Relaxed structures: Au5Zn8 with Pt on 5 of 10 Au sites and Sn on 2 of 16 Zn sites

The cell and atoms relaxed within their starting symmetry. The learned potential PET-MAD chose the sites of any additives.

The crystal (Au5Pt5Sn2Zn14), relaxed in r2SCAN:
{"group": "Cm", "cell": {"a": 9.331, "b": 13.205, "c": 8.103, "beta": 124.9}, "sites": [["Au", "2a", 0.3641, 0, 0.0467], ["Au", "4b", 0.1662, 0.19, 0.2875], ["Au", "4b", 0.2936, 0.2948, 0.9949], ["Pt", "2a", 0.0243, 0, 0.634], ["Pt", "2a", 0.1957, 0.5, 0.0784], ["Pt", "2a", 0.3974, 0, 0.4293], ["Pt", "4b", 0.2962, 0.3307, 0.6344], ["Sn", "2a", 0.0515, 0, 0.3041], ["Sn", "2a", 0.2384, 0.5, 0.7759], ["Zn", "2a", 0.1719, 0.5, 0.3932], ["Zn", "2a", 0.3752, 0, 0.7321], ["Zn", "4b", 0.0111, 0.3286, 0.9825], ["Zn", "4b", 0.1019, 0.1212, 0.9457], ["Zn", "4b", 0.1797, 0.1658, 0.6718], ["Zn", "4b", 0.3452, 0.3555, 0.3509], ["Zn", "4b", 0.4641, 0.1656, 0.2986], ["Zn", "4b", 0.4825, 0.1738, 0.6369]]}
